Relaxed structures from a DFT study of the aqueous cleavage of the P-O bond of PO(OH)2-OSi(OH)3 (a cluster model of phosphosilicate glass) by HF with H3O⁺; 3 further explicit waters, its parts already together

They can include metastable forms and fragments. Learned potentials proposed many of the starting structures.

The reactants' complex (1 F, 15 H, 11 O, 1 P and 1 Si atoms, charge +1, singlet), relaxed in B3LYP-D4 in a continuum of water:
29
pbc="F F F"
O -1.276 -0.003 -2.369
P -1.772 0.785 -1.131
O -2.271 -0.079 -0.012
O -2.945 1.693 -1.631
O -0.626 1.736 -0.676
Si 0.593 2.058 0.405
O 0.485 3.667 0.575
O 0.313 1.213 1.777
O 2.027 1.637 -0.191
F -2.368 0.702 2.335
O 0.43 -1.88 -1.889
O 2.507 -0.985 -0.449
O -0.844 -2.284 0.34
O 1.035 -1.446 1.843
H -2.4 0.384 1.401
H -2.735 2.353 -2.318
H 1.118 4.136 1.141
H -0.587 1.194 2.164
H 2.263 0.676 -0.308
H -1.476 -1.504 0.273
H 1.301 -1.581 -1.509
H -0.566 -0.724 -2.225
H 0.617 -2.535 -2.581
H 3.427 -1.274 -0.553
H 2.206 -1.31 0.43
H -0.117 -2.006 1.019
H -0.373 -2.298 -0.559
H 1.204 -1.835 2.715
H 0.83 -0.491 1.985

The products' complex (1 F, 15 H, 11 O, 1 P and 1 Si atoms, charge +1, singlet), relaxed in B3LYP-D4 in a continuum of water:
29
pbc="F F F"
O -2.493 -0.763 1.073
P -1.934 0.578 1.669
O -2.057 1.745 0.745
O -0.589 0.355 2.318
O 0.822 -1.902 1.672
Si 0.845 -2.115 0.062
O 1.897 -1.14 -0.748
O 1.324 -3.639 -0.258
O -0.644 -1.73 -0.503
F -2.981 0.797 2.829
O -0.719 1.88 -1.409
O -1.096 -0.344 -2.759
O 1.714 1.551 -0.545
O 1.336 1.886 1.97
H -1.282 1.821 -0.544
H 0.332 -1.116 2.016
H 2.826 -1.412 -0.817
H 0.978 -4.374 0.27
H -0.769 -1.31 -1.394
H -1.845 -1.208 0.443
H -0.908 1.056 -1.964
H 1.096 2.81 2.166
H 0.253 1.814 -1.124
H -1.982 -0.477 -3.135
H -0.478 -0.448 -3.502
H 2.448 2.016 -0.978
H 1.871 0.577 -0.667
H 1.544 1.818 0.967
H 0.491 1.275 2.147

An intermediate (1 F, 15 H, 11 O, 1 P and 1 Si atoms, charge +1, singlet), relaxed in B3LYP-D4 in a continuum of water:
29
pbc="F F F"
O -1.244 -0.814 -1.68
P -1.672 0.56 -1.035
O -2.681 0.544 0.22
O -1.26 1.953 -1.708
O -0.392 0.628 -0.015
Si 0.702 1.643 0.628
O 0.08 3.056 1.144
O 1.163 0.791 1.964
O 1.937 1.943 -0.381
F -3.037 0.521 -2.064
O 0.928 -2.009 -0.714
O 2.972 -0.356 -1.417
O -2.032 -1.485 2.113
O 0.474 -1.745 1.823
H -3.618 0.505 -0.044
H -1.87 2.244 -2.408
H -0.098 3.763 0.506
H 1.902 1.098 2.511
H 2.369 1.161 -0.806
H 0.669 -1.929 0.838
H -0.41 -1.221 -1.3
H 1.067 -2.904 -1.061
H 1.724 -1.477 -0.978
H 3.111 -0.336 -2.378
H 3.838 -0.585 -1.041
H -2.549 -2.27 1.873
H -2.322 -0.78 1.494
H -0.559 -1.691 1.931
H 0.809 -0.81 1.986

An intermediate (1 F, 15 H, 11 O, 1 P and 1 Si atoms, charge +1, singlet), relaxed in B3LYP-D4 in a continuum of water:
29
pbc="F F F"
O -2.334 -1.588 0.506
P -1.654 -0.267 1.122
O -1.598 1.024 0.305
O -1.07 -0.305 2.615
O -0.11 -0.877 0.529
Si 0.309 -2.104 -0.466
O -0.226 -1.623 -1.949
O 1.931 -2.207 -0.564
O -0.26 -3.56 -0.005
F -3.136 0.136 1.83
O -0.538 1.024 -1.91
O 0.065 2.87 1.468
O 2.022 1.781 -1.678
O 1.699 1.063 0.822
H -0.982 1.057 -0.909
H -0.146 -0.606 2.634
H -0.079 -2.172 -2.735
H 2.433 -2.618 0.156
H -1.193 -3.586 0.264
H -3.29 -1.645 0.677
H -0.449 0.05 -2.118
H 1.946 1.327 -0.121
H 0.397 1.378 -1.865
H -0.709 2.36 1.13
H -0.09 2.989 2.418
H 2.63 1.268 -2.236
H 2.258 2.714 -1.817
H 1.079 0.276 0.728
H 1.094 1.841 1.173
